Relaxed structures from a DFT study of the Ti vacancy at the stacking fault on (001) in TiSi2 (Fddd)

They can include metastable forms and reference structures, such as a clean host or a free molecule. Learned potentials proposed many of the starting structures, and made any amorphous part.

A guest at one site (Si72Ti35), relaxed in r2SCAN:
107
Lattice="7.1151 4.1322 0 -7.1573 4.1322 0 -1.1788 -2.0661 25.6527" pbc="T T T"
Si 1.159 0.672 1.023
Ti -1.2 2.067 1.025
Ti 3.558 2.066 1.025
Si -3.561 3.458 1.022
Si 1.197 3.458 1.023
Si 5.954 3.457 1.022
Si -1.241 4.806 1.023
Si 3.516 4.806 1.022
Ti 1.158 6.199 1.023
Si 0.016 1.389 3.158
Si -2.418 2.74 3.159
Si 2.34 2.739 3.159
Ti -4.779 4.13 3.156
Ti -0.024 4.13 3.156
Ti 4.734 4.13 3.154
Si -2.383 5.522 3.159
Si 2.374 5.523 3.158
Si -0.059 6.871 3.158
Ti 0.001 -0.002 5.293
Si -2.359 1.385 5.287
Si 2.396 1.387 5.29
Si -4.799 2.739 5.289
Si -0.039 2.74 5.289
Si 4.715 2.74 5.287
Ti -2.4 4.131 5.294
Ti 2.358 4.132 5.292
Si -0.002 5.518 5.288
Si -1.229 0.674 7.43
Ti -3.576 2.06 7.407
Ti 1.177 2.062 7.409
Si -5.924 3.457 7.433
Si -1.169 3.456 7.431
Si 3.587 3.453 7.43
Si -3.631 4.806 7.433
Si 1.127 4.803 7.434
Ti -1.224 6.198 7.406
Si 1.13 0.687 9.568
Ti -1.191 2.065 9.586
Ti 3.553 2.064 9.588
Si -3.553 3.424 9.558
Si 1.234 3.439 9.567
Si 5.962 3.444 9.568
Si -1.243 4.833 9.557
Si 3.514 4.812 9.569
Ti 1.161 6.196 9.598
Si -2.408 2.79 11.711
Ti -4.774 4.104 11.668
Ti 4.738 4.128 11.699
Ti -0.02 4.155 11.667
Si 2.376 5.428 11.726
Si -2.385 5.47 11.71
Si -0.056 6.964 11.724
Si 0.081 1.409 11.794
Si 2.279 2.721 11.795
Si -1.175 3.435 13.847
Si -3.625 4.835 13.843
Si -1.244 0.684 13.866
Ti -3.575 2.068 13.883
Si -5.936 3.346 13.865
Si 3.595 3.45 13.869
Si 1.133 4.919 13.864
Ti -1.226 6.203 13.882
Si 2.295 1.431 15.923
Si 0.061 2.712 15.925
Ti -0.022 -0.017 16.017
Si -2.331 1.389 15.998
Si -4.809 2.779 16.001
Si 4.688 2.753 15.999
Ti -2.403 4.134 15.971
Ti 2.377 4.154 16.017
Si 0.007 5.493 15.999
Ti -2.378 0.003 18.141
Si -4.726 1.401 18.147
Si 0.033 1.412 18.136
Si -7.191 2.737 18.147
Si 2.325 2.725 18.137
Si -2.418 2.752 18.133
Ti -4.777 4.145 18.146
Ti -0.021 4.128 18.148
Si -2.382 5.521 18.132
Si -1.16 -0.672 20.276
Si -3.596 0.678 20.276
Si 1.156 0.679 20.276
Ti -5.958 2.067 20.271
Ti -1.203 2.068 20.275
Ti 3.559 2.066 20.276
Si -3.56 3.459 20.273
Si 1.201 3.458 20.276
Si -1.24 4.811 20.274
Si -1.215 0.677 22.408
Ti -3.576 2.068 22.41
Ti 1.18 2.069 22.415
Si -5.941 3.46 22.405
Si -1.181 3.462 22.407
Si 3.573 3.459 22.408
Si -3.619 4.806 22.407
Si 1.139 4.808 22.405
Ti -1.224 6.2 22.41
Ti -0.002 0 24.541
Si -2.358 1.393 24.544
Si 2.398 1.391 24.544
Si -4.798 2.74 24.543
Si -0.041 2.741 24.543
Si 4.717 2.74 24.544
Ti -2.401 4.131 24.542
Ti 2.356 4.132 24.54
Si -0.003 5.525 24.542

A guest at one site (Si72Ti35), relaxed in r2SCAN:
107
Lattice="7.1151 4.1322 0 -7.1573 4.1322 0 -1.1788 -2.0661 25.6527" pbc="T T T"
Si 1.161 0.674 1.021
Ti -1.199 2.066 1.023
Ti 3.558 2.067 1.023
Si -3.56 3.457 1.021
Si 1.196 3.457 1.021
Si 5.954 3.457 1.021
Si -1.24 4.807 1.021
Si 3.517 4.807 1.021
Ti 1.158 6.199 1.024
Si 0.016 1.39 3.155
Si -2.416 2.741 3.156
Si 2.341 2.74 3.155
Ti -4.78 4.13 3.152
Ti -0.022 4.132 3.152
Ti 4.735 4.13 3.152
Si -2.382 5.522 3.156
Si 2.374 5.522 3.156
Si -0.059 6.873 3.157
Ti 0 0 5.288
Si -2.36 1.387 5.285
Si 2.396 1.387 5.284
Si -4.798 2.741 5.285
Si -0.043 2.74 5.285
Si 4.716 2.74 5.285
Ti -2.4 4.131 5.288
Ti 2.357 4.131 5.288
Si -0.004 5.519 5.285
Si -1.231 0.67 7.425
Ti -3.581 2.063 7.407
Ti 1.177 2.063 7.405
Si -5.928 3.459 7.424
Si -1.171 3.455 7.422
Si 3.589 3.458 7.423
Si -3.633 4.801 7.425
Si 1.127 4.804 7.421
Ti -1.223 6.195 7.407
Si 1.153 0.693 9.565
Ti -1.203 2.067 9.573
Ti 3.558 2.065 9.578
Si -3.55 3.433 9.566
Si 1.205 3.436 9.564
Si 5.961 3.432 9.565
Si -1.246 4.82 9.565
Si 3.506 4.822 9.566
Ti 1.16 6.193 9.572
Si 0.005 1.319 11.714
Si -2.417 2.784 11.723
Si 2.346 2.803 11.71
Ti -4.785 4.126 11.698
Ti -0.021 4.131 11.707
Ti 4.741 4.134 11.697
Si -2.389 5.461 11.711
Si 2.374 5.478 11.724
Si -0.044 6.944 11.713
Si -1.119 0.662 13.931
Ti -3.58 2.069 13.913
Ti 1.185 2.098 13.863
Si -1.184 3.378 13.871
Si 3.587 3.409 13.871
Si -6.046 3.471 13.938
Si -3.635 4.856 13.869
Si 1.138 4.885 13.868
Ti -1.231 6.169 13.862
Si -2.368 1.36 16.025
Si 2.443 1.39 16.004
Si 4.67 2.75 16.004
Si -4.795 2.78 16.025
Si -0.027 2.799 16.002
Ti -2.396 4.129 16.001
Ti 2.35 4.139 16
Si -0.017 5.476 16
Si -0.004 1.284 18.049
Si -4.735 1.398 18.144
Si -2.417 2.739 18.145
Si 2.292 2.719 18.137
Si -7.151 2.853 18.053
Si -2.331 5.551 18.135
Ti -2.399 -0.011 18.182
Ti -4.751 4.15 18.183
Ti -0.018 4.137 18.152
Si -1.136 -0.685 20.273
Si -3.6 0.684 20.29
Si 1.142 0.689 20.272
Ti -5.961 2.072 20.26
Ti -1.194 2.063 20.262
Ti 3.558 2.067 20.255
Si -3.552 3.453 20.29
Si 1.191 3.452 20.277
Si -1.229 4.819 20.277
Si -1.221 0.671 22.404
Ti -3.576 2.068 22.415
Ti 1.181 2.069 22.414
Si -5.935 3.463 22.404
Si -1.182 3.457 22.403
Si 3.578 3.458 22.404
Si -3.618 4.809 22.405
Si 1.141 4.81 22.403
Ti -1.218 6.199 22.415
Ti 0 -0.001 24.543
Si -2.357 1.392 24.542
Si 2.398 1.392 24.544
Si -4.799 2.74 24.542
Si -0.04 2.74 24.543
Si 4.72 2.741 24.544
Ti -2.398 4.133 24.54
Ti 2.357 4.131 24.54
Si 0.002 5.525 24.543

A guest at one site (Si72Ti35), relaxed in r2SCAN:
107
Lattice="7.1151 4.1322 0 -7.1573 4.1322 0 -1.1788 -2.0661 25.6527" pbc="T T T"
Si 1.161 0.675 1.021
Ti -1.199 2.066 1.021
Ti 3.557 2.066 1.025
Si -3.561 3.459 1.018
Si 1.197 3.458 1.019
Si 5.952 3.456 1.021
Si -1.244 4.805 1.02
Si 3.515 4.804 1.019
Ti 1.155 6.197 1.021
Si 0.016 1.39 3.155
Si -2.417 2.739 3.155
Si 2.339 2.74 3.154
Ti -4.781 4.13 3.151
Ti -0.024 4.129 3.152
Ti 4.734 4.129 3.151
Si -2.385 5.521 3.154
Si 2.372 5.522 3.153
Si -0.06 6.871 3.155
Ti -0.001 -0.002 5.286
Si -2.362 1.387 5.283
Si 2.396 1.387 5.284
Si -4.799 2.739 5.283
Si -0.04 2.74 5.284
Si 4.716 2.741 5.284
Ti -2.401 4.131 5.286
Ti 2.357 4.132 5.285
Si -0.004 5.518 5.283
Si -1.231 0.672 7.423
Ti -3.58 2.065 7.404
Ti 1.178 2.063 7.405
Si -5.927 3.457 7.421
Si -1.17 3.457 7.421
Si 3.588 3.457 7.421
Si -3.631 4.804 7.421
Si 1.127 4.804 7.422
Ti -1.223 6.196 7.403
Si 1.152 0.688 9.562
Ti -1.198 2.065 9.574
Ti 3.558 2.066 9.573
Si -3.549 3.44 9.561
Si 1.208 3.436 9.56
Si 5.966 3.437 9.561
Si -1.251 4.822 9.561
Si 3.51 4.823 9.56
Ti 1.159 6.196 9.574
Si 0.021 1.33 11.719
Si -2.417 2.803 11.717
Si 2.343 2.798 11.717
Ti -4.777 4.131 11.688
Ti -0.017 4.131 11.687
Ti 4.734 4.133 11.687
Si -2.381 5.461 11.721
Si 2.377 5.466 11.718
Si -0.057 6.935 11.72
Si -1.222 0.73 13.855
Ti -3.579 2.074 13.895
Ti 1.179 2.062 13.896
Si -5.929 3.373 13.87
Si -1.181 3.404 13.855
Si 3.563 3.396 13.873
Si -3.628 4.895 13.868
Si 1.152 4.869 13.87
Ti -1.221 6.201 13.907
Ti -0.02 -0.008 15.981
Si -2.356 1.376 16.009
Si 4.684 2.747 16.022
Si -0.045 2.766 16.009
Ti -2.38 4.145 15.982
Ti 2.357 4.134 16.033
Si 0.033 5.526 16.021
Si 2.381 1.281 16.085
Si -4.778 2.858 16.087
Si 0.025 1.389 18.128
Si -7.229 2.718 18.147
Si -2.42 2.75 18.129
Si -2.327 5.55 18.146
Ti -2.376 0.008 18.166
Si -4.738 1.374 18.168
Si 2.342 2.763 18.17
Ti -0.016 4.132 18.166
Si 1.275 0.645 20.188
Si -3.67 3.492 20.19
Si -1.12 -0.655 20.274
Si -3.587 0.688 20.285
Ti -5.98 2.054 20.298
Ti -1.2 2.066 20.253
Ti 3.582 2.079 20.298
Si 1.19 3.447 20.285
Si -1.276 4.792 20.272
Si -1.209 0.682 22.402
Ti -3.58 2.073 22.398
Ti 1.183 2.062 22.399
Si -5.935 3.483 22.398
Si -1.191 3.453 22.401
Si 3.575 3.464 22.419
Si -3.622 4.784 22.4
Si 1.139 4.803 22.419
Ti -1.22 6.199 22.392
Ti -0.002 0 24.541
Si -2.36 1.393 24.537
Si 2.403 1.393 24.539
Si -4.803 2.738 24.539
Si -0.04 2.738 24.537
Si 4.719 2.737 24.54
Ti -2.4 4.13 24.542
Ti 2.356 4.131 24.541
Si -0.003 5.527 24.54

A guest at one site (Si72Ti35), relaxed in r2SCAN:
107
Lattice="7.1151 4.1322 0 -7.1573 4.1322 0 -1.1788 -2.0661 25.6527" pbc="T T T"
Si 1.157 0.669 1.03
Ti -1.2 2.065 1
Ti 3.555 2.071 1.01
Si -3.56 3.462 1.031
Si 1.201 3.481 1.011
Si 5.945 3.45 1.012
Si -1.233 4.812 1.013
Si 3.513 4.781 1.012
Ti 1.16 6.193 1.011
Si 0.014 1.392 3.149
Si -2.417 2.736 3.15
Si -2.386 5.522 3.147
Si -0.058 6.871 3.148
Si 2.335 2.738 3.15
Ti -4.781 4.129 3.15
Ti -0.024 4.131 3.151
Ti 4.736 4.129 3.152
Si 2.379 5.523 3.15
Ti -0.002 -0.002 5.282
Si -2.363 1.385 5.281
Si 2.397 1.388 5.279
Si -4.799 2.739 5.279
Si -0.039 2.741 5.281
Si 4.714 2.738 5.28
Ti -2.398 4.131 5.282
Ti 2.358 4.131 5.286
Si -0.003 5.52 5.28
Si -1.231 0.671 7.418
Ti -3.581 2.063 7.4
Ti 1.178 2.064 7.399
Si -5.928 3.456 7.416
Si -1.17 3.456 7.417
Si 3.588 3.455 7.416
Si -3.63 4.804 7.417
Si 1.126 4.805 7.417
Ti -1.223 6.195 7.401
Si 1.151 0.688 9.556
Ti -1.199 2.064 9.567
Ti 3.559 2.064 9.567
Si -3.552 3.436 9.556
Si 1.207 3.436 9.556
Si 5.966 3.437 9.556
Si -1.247 4.823 9.558
Si 3.51 4.821 9.557
Ti 1.158 6.198 9.567
Si 0.018 1.329 11.709
Si -2.415 2.8 11.709
Si 2.343 2.802 11.707
Ti -4.778 4.132 11.684
Ti -0.02 4.131 11.685
Ti 4.737 4.132 11.684
Si -2.382 5.465 11.71
Si 2.375 5.463 11.71
Si -0.056 6.935 11.709
Si -1.216 0.739 13.859
Ti -3.581 2.067 13.886
Ti 1.178 2.069 13.883
Si -5.94 3.397 13.863
Si -1.183 3.395 13.864
Si 3.571 3.394 13.86
Si -3.619 4.872 13.862
Si 1.139 4.871 13.862
Ti -1.22 6.202 13.886
Ti -0.001 0 16.001
Si -2.349 1.375 16.016
Si 2.409 1.38 16.017
Si -4.808 2.762 16.02
Si -0.051 2.76 16.017
Si 4.706 2.765 16.017
Ti -2.401 4.134 16.002
Ti 2.357 4.137 16
Si 0.007 5.511 16.019
Si -2.436 2.744 18.141
Si -2.364 5.525 18.14
Ti -2.376 0.003 18.189
Si -4.738 1.39 18.159
Si 0.054 1.385 18.161
Si -7.175 2.746 18.159
Si 2.306 2.753 18.16
Ti -4.78 4.14 18.182
Ti -0.017 4.13 18.182
Si -1.123 -0.653 20.295
Si -3.629 0.659 20.296
Ti -5.957 2.067 20.312
Ti -1.224 2.054 20.262
Ti 3.582 2.081 20.261
Si -3.566 3.461 20.286
Si -1.231 4.81 20.286
Si 1.186 0.794 20.376
Si 1.176 3.343 20.372
Si -1.249 0.656 22.413
Ti -3.58 2.076 22.416
Si -5.948 3.455 22.431
Si -1.19 3.454 22.395
Si 3.606 3.477 22.413
Si -3.609 4.815 22.395
Si 1.151 4.811 22.431
Ti -1.215 6.193 22.416
Si -2.326 1.411 24.535
Si 2.285 1.428 24.458
Si -4.797 2.749 24.545
Si 0.073 2.704 24.459
Si 4.684 2.721 24.533
Ti -2.401 4.13 24.515
Si -0.003 5.514 24.544
Ti -0.025 -0.016 24.565
Ti 2.381 4.146 24.565

A guest at one site (Si72Ti35), relaxed in r2SCAN:
107
Lattice="7.1151 4.1322 0 -7.1573 4.1322 0 -1.1788 -2.0661 25.6527" pbc="T T T"
Si 1.185 0.79 0.937
Si 1.169 3.34 0.933
Ti -1.226 2.052 1.046
Ti 3.584 2.081 1.046
Si -3.568 3.461 1.022
Si 5.987 3.477 1.01
Si -1.233 4.802 1.022
Si 3.482 4.786 1.012
Ti 1.157 6.199 0.997
Si 0.038 1.381 3.145
Si 2.319 2.747 3.144
Ti -4.784 4.135 3.138
Ti -0.019 4.126 3.138
Ti 4.733 4.129 3.128
Si 2.363 5.518 3.146
Si -0.05 6.877 3.146
Si -2.422 2.741 3.165
Si -2.379 5.52 3.163
Ti 0.001 -0.003 5.285
Si -2.359 1.383 5.276
Si 2.4 1.39 5.277
Si -4.799 2.741 5.275
Si -0.045 2.736 5.278
Si 4.714 2.742 5.277
Ti -2.4 4.131 5.285
Ti 2.357 4.132 5.285
Si -0.004 5.518 5.275
Si -1.23 0.672 7.418
Ti -3.581 2.062 7.398
Ti 1.177 2.062 7.402
Si -5.924 3.456 7.417
Si -1.169 3.456 7.415
Si 3.586 3.455 7.417
Si -3.634 4.804 7.416
Si 1.124 4.803 7.416
Ti -1.222 6.196 7.398
Si 1.153 0.688 9.556
Ti -1.199 2.064 9.565
Ti 3.558 2.065 9.566
Si -3.553 3.434 9.555
Si 1.207 3.437 9.555
Si 5.964 3.436 9.555
Si -1.246 4.822 9.555
Si 3.508 4.821 9.556
Ti 1.159 6.196 9.568
Si 0.018 1.331 11.708
Si -2.414 2.8 11.707
Si 2.343 2.802 11.707
Ti -4.778 4.131 11.683
Ti -0.02 4.132 11.682
Ti 4.737 4.131 11.683
Si -2.382 5.464 11.708
Si 2.375 5.461 11.71
Si -0.057 6.934 11.708
Si -1.218 0.738 13.858
Ti -3.579 2.068 13.884
Ti 1.178 2.068 13.885
Si -5.941 3.397 13.861
Si -1.184 3.398 13.86
Si 3.573 3.399 13.861
Si -3.617 4.867 13.859
Si 1.14 4.866 13.86
Ti -1.221 6.2 13.885
Ti -0.001 0.002 15.998
Si -2.349 1.38 16.013
Si 2.403 1.376 16.011
Si -4.808 2.761 16.014
Si -0.051 2.76 16.014
Si 4.712 2.764 16.011
Ti -2.402 4.134 16.002
Ti 2.359 4.135 16.002
Si 0.007 5.511 16.013
Ti -2.378 0.004 18.167
Si -4.726 1.396 18.157
Si 0.038 1.396 18.153
Si -7.194 2.741 18.154
Si -2.43 2.741 18.158
Si 2.329 2.739 18.154
Ti -4.776 4.134 18.167
Ti -0.019 4.136 18.167
Si -2.369 5.53 18.154
Si -1.153 -0.649 20.295
Si -3.587 0.687 20.296
Si 1.155 0.655 20.296
Ti -5.96 2.072 20.296
Ti -1.197 2.061 20.298
Ti 3.559 2.068 20.307
Si -3.567 3.451 20.295
Si 1.201 3.463 20.277
Si -1.239 4.807 20.277
Ti -3.576 2.069 22.445
Ti 1.206 2.083 22.396
Si -1.184 3.45 22.413
Si 3.608 3.477 22.425
Si -3.65 4.79 22.424
Si 1.144 4.819 22.414
Ti -1.244 6.187 22.395
Si -1.105 0.641 22.502
Si -6.051 3.494 22.501
Si 2.431 1.41 24.546
Si -0.031 2.744 24.529
Si 4.688 2.724 24.545
Ti -2.396 4.124 24.544
Ti 2.352 4.139 24.544
Si -0.011 5.522 24.529
Si -2.367 1.385 24.564
Si -4.789 2.746 24.564
